Relaxed structures from a DFT study of these cases:
- a single Cu adatom on bare monoclinic HfO2(-111)
- a 2-atom Cu cluster on bare monoclinic HfO2(-111)
- a 3-atom Cu cluster on bare monoclinic HfO2(-111)
- a 4-atom Cu cluster on bare monoclinic HfO2(-111)
- a 5-atom Cu cluster on bare monoclinic HfO2(-111)
- a 6-atom Cu cluster on bare monoclinic HfO2(-111)

They can include metastable forms and reference structures, such as a clean host or a free molecule. Learned potentials proposed many of the starting structures, and made any amorphous part.

A slab (Cu6Hf36O72), relaxed in rev-vdW-DF2 with the first 36 atoms held:
114
Lattice="11.8704 0 0 -4.9449 11.0328 0 0 0 27.3" pbc="T T F"
O 7.924 3.174 2
O 2.319 6.852 2
O -3.286 10.529 2
O 10.59 0.416 2.448
O 4.985 4.093 2.448
O -0.62 7.771 2.448
O 4.385 0.5 2.553
O -1.22 4.177 2.553
O 5.045 7.855 2.553
O 8.164 0.628 2.949
Hf 9.442 2.306 2.904
O 2.559 4.306 2.949
Hf 3.837 5.984 2.904
O -3.046 7.983 2.949
Hf -1.768 9.662 2.904
O 1.771 1.988 3.136
O 8.036 5.665 3.136
O 2.431 9.343 3.136
Hf 3.79 2.556 3.16
Hf -1.815 6.234 3.16
Hf 4.451 9.911 3.16
Hf 6.25 0.095 3.445
Hf 0.579 0.316 3.425
Hf 0.645 3.772 3.445
Hf 6.844 3.994 3.425
Hf 6.91 7.45 3.445
Hf 1.239 7.671 3.425
O 5.826 2.098 3.943
O 0.221 5.776 3.943
O 6.486 9.454 3.943
O -0.571 2.208 4.154
O 5.695 5.886 4.154
O 0.09 9.564 4.154
O 8.513 3.06 4.492
O 2.908 6.738 4.492
O -2.697 10.416 4.492
O 3.73 2.885 5.146
O -1.874 6.582 5.146
O 4.393 10.259 5.138
O 6.637 0.186 5.509
O 1.036 3.855 5.51
O 7.303 7.532 5.516
O 6.493 3.94 5.747
O 0.227 0.265 5.751
O 0.885 7.617 5.753
Hf 5.481 2.014 6.047
Hf -0.126 5.704 6.04
Hf 6.149 9.385 6.071
O 4.206 0.427 6.234
O -1.399 4.106 6.194
O 4.875 7.776 6.216
Hf -0.289 2.24 6.293
Hf 5.98 5.922 6.29
Hf 0.385 9.607 6.312
Hf 8.531 3.533 6.5
Hf 2.927 7.211 6.511
Hf -2.685 10.859 6.535
O 9.642 1.681 6.611
O 4.031 5.341 6.578
O -1.554 9.023 6.606
Hf 8.381 0.063 6.775
Hf 2.769 3.755 6.762
Hf -2.844 7.456 6.79
O 1.759 1.823 7.088
O 8.023 5.519 7.084
O 2.424 9.188 7.07
O 7.211 1.914 7.315
O 1.608 5.59 7.312
O -3.98 9.275 7.319
O 4.526 2.889 7.682
O -1.094 6.529 7.677
O 5.129 10.219 7.652
O -0.241 2.773 8.315
O 5.971 6.32 8.332
O 0.427 10.091 8.331
O 8.815 3.588 8.632
O 3.242 7.231 8.64
O -2.368 10.949 8.711
O 8.041 0.002 8.904
O 2.427 3.666 8.865
O -3.184 7.365 8.889
Hf 1.431 1.744 9.318
Hf 7.697 5.449 9.334
O 0.139 0.136 9.412
Hf 7.588 2.014 9.367
Hf 2.008 5.665 9.373
Hf 2.05 9.132 9.396
Hf -3.622 9.372 9.514
Hf 4.471 3.263 9.659
O 6.491 3.817 9.711
Hf -1.115 6.846 9.653
O 0.907 7.432 9.688
O 6.282 8.798 9.665
Hf 5.092 10.571 9.697
O 5.685 1.503 9.915
Hf -1.24 3.473 9.89
O 0.119 5.099 9.936
Hf 5.029 7.161 9.889
Hf -0.513 10.844 9.981
O -1.462 8.866 10.073
O 9.437 1.672 10.275
O 3.864 5.277 10.295
O 3.253 1.781 10.448
O -2.348 5.307 10.37
O 3.9 8.985 10.419
O 0.273 2.524 10.866
O 6.611 6.305 10.862
O 1.037 9.971 10.856
Cu 7.683 7.599 11.833
Cu 2.337 0.462 11.888
Cu -2.299 9.067 11.864
Cu -0.109 1.004 11.975
Cu -4.306 9.875 12.542
Cu 5.275 10.324 12.549

A slab (Cu6Hf36O72), relaxed in PBEsol with the first 36 atoms held:
114
Lattice="11.8704 0 0 -4.9449 11.0328 0 0 0 27.3" pbc="T T F"
O 7.924 3.174 2
O 2.319 6.852 2
O -3.286 10.529 2
O 10.59 0.416 2.448
O 4.985 4.093 2.448
O -0.62 7.771 2.448
O 4.385 0.5 2.553
O -1.22 4.177 2.553
O 5.045 7.855 2.553
O 8.164 0.628 2.949
Hf 9.442 2.306 2.904
O 2.559 4.306 2.949
Hf 3.837 5.984 2.904
O -3.046 7.983 2.949
Hf -1.768 9.662 2.904
O 1.771 1.988 3.136
O 8.036 5.665 3.136
O 2.431 9.343 3.136
Hf 3.79 2.556 3.16
Hf -1.815 6.234 3.16
Hf 4.451 9.911 3.16
Hf 6.25 0.095 3.445
Hf 0.579 0.316 3.425
Hf 0.645 3.772 3.445
Hf 6.844 3.994 3.425
Hf 6.91 7.45 3.445
Hf 1.239 7.671 3.425
O 5.826 2.098 3.943
O 0.221 5.776 3.943
O 6.486 9.454 3.943
O -0.571 2.208 4.154
O 5.695 5.886 4.154
O 0.09 9.564 4.154
O 8.513 3.06 4.492
O 2.908 6.738 4.492
O -2.697 10.416 4.492
O 3.724 2.894 5.135
O -1.861 6.572 5.127
O 4.396 10.245 5.13
O 6.628 0.181 5.495
O 1.036 3.85 5.503
O 7.294 7.542 5.493
O 0.229 0.262 5.726
O 6.494 3.937 5.733
O 0.883 7.614 5.729
Hf 5.463 2.026 6.029
Hf -0.098 5.69 6.038
Hf 6.135 9.368 6.028
O 4.207 0.421 6.194
O -1.385 4.099 6.201
O 4.865 7.784 6.202
Hf -0.285 2.24 6.267
Hf 5.985 5.92 6.269
Hf 0.374 9.595 6.269
Hf 8.536 3.527 6.483
Hf 2.914 7.194 6.509
Hf -2.678 10.893 6.491
O 9.639 1.663 6.568
O 4.052 5.354 6.574
O -1.571 9.033 6.59
Hf 8.365 0.075 6.735
Hf -2.836 7.432 6.732
Hf 2.77 3.783 6.785
O 8.058 5.503 7.022
O 2.403 9.191 7.034
O 1.74 1.834 7.068
O 7.216 1.912 7.27
O 1.632 5.601 7.291
O -3.99 9.284 7.275
O 4.492 2.855 7.644
O -1.104 6.554 7.622
O 5.167 10.234 7.647
O 6.105 6.447 8.241
O -0.284 2.682 8.293
O 0.394 10.071 8.29
O 8.82 3.562 8.607
O 3.227 7.32 8.647
O -2.403 10.962 8.631
O -3.167 7.368 8.825
O 3.078 11.02 8.82
O 2.398 3.65 8.858
Hf 1.41 1.769 9.305
Hf 7.585 1.985 9.315
Hf 7.687 5.447 9.296
Hf 2.052 9.121 9.321
Hf -3.604 9.373 9.315
Hf 2.067 5.697 9.491
O 0.202 0.136 9.644
Hf 4.502 3.229 9.636
O 6.513 3.776 9.601
Hf -1.144 6.893 9.581
O 0.845 7.455 9.555
Hf 5.114 10.613 9.609
Hf -1.266 3.478 9.821
O 0.054 5.118 9.76
O 4.13 5.238 9.789
Hf 5.069 7.216 9.798
O 6.351 8.863 9.832
O 5.693 1.443 9.852
Hf -0.524 10.786 9.898
O 9.451 1.602 10.209
O -1.748 8.966 10.21
O -2.347 5.351 10.3
O 3.213 1.595 10.435
O 3.901 9.123 10.413
O 0.245 2.581 10.823
O 6.645 6.285 10.778
O 0.978 9.903 10.788
Cu 1.166 4.132 11.523
Cu 3.408 7.58 11.833
Cu 3.127 2.911 11.925
Cu 3.072 5.308 12.155
Cu 5.324 6.029 12.166
Cu 4.734 4.007 13.207

A slab (Cu6Hf36O72), relaxed in rev-vdW-DF2 with the first 36 atoms held:
114
Lattice="11.8704 0 0 -4.9449 11.0328 0 0 0 27.3" pbc="T T F"
O 7.924 3.174 2
O 2.319 6.852 2
O -3.286 10.529 2
O 10.59 0.416 2.448
O 4.985 4.093 2.448
O -0.62 7.771 2.448
O 4.385 0.5 2.553
O -1.22 4.177 2.553
O 5.045 7.855 2.553
O 8.164 0.628 2.949
Hf 9.442 2.306 2.904
O 2.559 4.306 2.949
Hf 3.837 5.984 2.904
O -3.046 7.983 2.949
Hf -1.768 9.662 2.904
O 1.771 1.988 3.136
O 8.036 5.665 3.136
O 2.431 9.343 3.136
Hf 3.79 2.556 3.16
Hf -1.815 6.234 3.16
Hf 4.451 9.911 3.16
Hf 6.25 0.095 3.445
Hf 0.579 0.316 3.425
Hf 0.645 3.772 3.445
Hf 6.844 3.994 3.425
Hf 6.91 7.45 3.445
Hf 1.239 7.671 3.425
O 5.826 2.098 3.943
O 0.221 5.776 3.943
O 6.486 9.454 3.943
O -0.571 2.208 4.154
O 5.695 5.886 4.154
O 0.09 9.564 4.154
O 8.513 3.06 4.492
O 2.908 6.738 4.492
O -2.697 10.416 4.492
O -1.866 6.572 5.141
O 4.392 10.245 5.144
O 3.722 2.898 5.151
O 6.633 0.183 5.509
O 1.041 3.853 5.518
O 7.299 7.544 5.507
O 0.226 0.26 5.745
O 6.489 3.936 5.754
O 0.881 7.612 5.751
Hf 5.464 2.03 6.049
Hf 6.136 9.372 6.049
Hf -0.097 5.694 6.06
O 4.206 0.42 6.215
O -1.386 4.098 6.226
O 4.862 7.783 6.226
Hf -0.285 2.24 6.29
Hf 5.985 5.923 6.296
Hf 0.373 9.595 6.294
Hf 8.533 3.522 6.502
Hf 2.912 7.188 6.535
Hf -2.68 10.886 6.512
O 9.636 1.66 6.584
O 4.05 5.347 6.604
O -1.573 9.028 6.605
Hf 8.363 0.067 6.762
Hf 2.766 3.772 6.817
Hf -2.837 7.424 6.759
O 8.055 5.501 7.049
O 1.742 1.831 7.095
O 2.405 9.187 7.063
O 7.208 1.908 7.31
O 1.626 5.595 7.335
O -3.998 9.278 7.315
O 4.497 2.849 7.687
O -1.098 6.552 7.663
O 5.174 10.233 7.686
O -0.3 2.653 8.335
O 6.086 6.433 8.29
O 0.382 10.053 8.337
O 8.822 3.559 8.64
O 3.225 7.311 8.695
O -2.398 10.95 8.664
O 2.396 3.64 8.915
O -3.166 7.358 8.868
O 3.076 11.017 8.862
Hf 1.407 1.76 9.355
Hf 7.579 1.98 9.368
Hf 7.683 5.446 9.35
Hf 2.05 9.12 9.376
Hf -3.608 9.362 9.37
Hf 2.058 5.684 9.554
Hf -1.147 6.882 9.639
O 0.846 7.45 9.635
O 0.203 0.127 9.711
Hf 4.494 3.217 9.693
O 6.508 3.774 9.668
Hf 5.113 10.61 9.663
O 0.047 5.102 9.788
O 5.687 1.434 9.905
Hf -1.271 3.467 9.88
O 4.122 5.229 9.88
Hf 5.059 7.205 9.876
O 6.346 8.852 9.887
Hf -0.535 10.775 9.962
O 9.44 1.599 10.284
O -1.756 8.958 10.29
O -2.353 5.339 10.379
O 3.203 1.583 10.503
O 3.898 9.122 10.469
O 6.661 6.293 10.843
O 0.258 2.585 10.88
O 0.985 9.904 10.857
Cu 1.176 4.134 11.662
Cu 3.415 7.61 11.972
Cu 3.17 2.888 12.052
Cu 3.098 5.313 12.29
Cu 5.375 6.073 12.312
Cu 4.816 3.989 13.332
